Relaxed surfaces of NiRh2Bi6 (Cm)

Miller indices refer to the conventional cell with roughly a = 6.6 Å, b = 11.4 Å, c = 6.1 Å, beta = 90.2°. A slab's termination, or an adsorbate's site, needn't be the most stable one. Unless it was free, the lattice is the bulk crystal's, which may come from another functional.

A (001) slab (18 Bi, 3 Ni and 6 Rh atoms), relaxed in r2SCAN with the first 9 atoms held:
27
Lattice="6.5335 0 0 -3.2667 5.7227 0 0 0 30.3345" pbc="T T F"
Bi 2.459 0 13.364
Bi 5.194 2.141 13.418
Bi 1.928 3.582 13.418
Ni 4.781 0 14.946
Rh 0.802 1.47 14.963
Rh 4.069 4.253 14.963
Bi 3.257 1.89 16.173
Bi -0.009 3.833 16.173
Bi 6.394 0 16.971
Bi 2.559 0 7.199
Bi 5.238 2.144 7.247
Bi 1.971 3.579 7.247
Ni 4.877 0 8.782
Rh 0.861 1.457 8.764
Rh -2.406 4.265 8.764
Bi 3.331 1.887 9.951
Bi 0.064 3.835 9.951
Bi 6.494 0 10.807
Bi 2.361 0 19.528
Bi 5.097 2.162 19.587
Bi 1.83 3.561 19.587
Ni 4.695 0 21.059
Rh 0.7 1.451 21.137
Rh 3.967 4.272 21.137
Bi 3.173 1.893 22.293
Bi -0.093 3.83 22.293
Bi 6.227 0 23.142
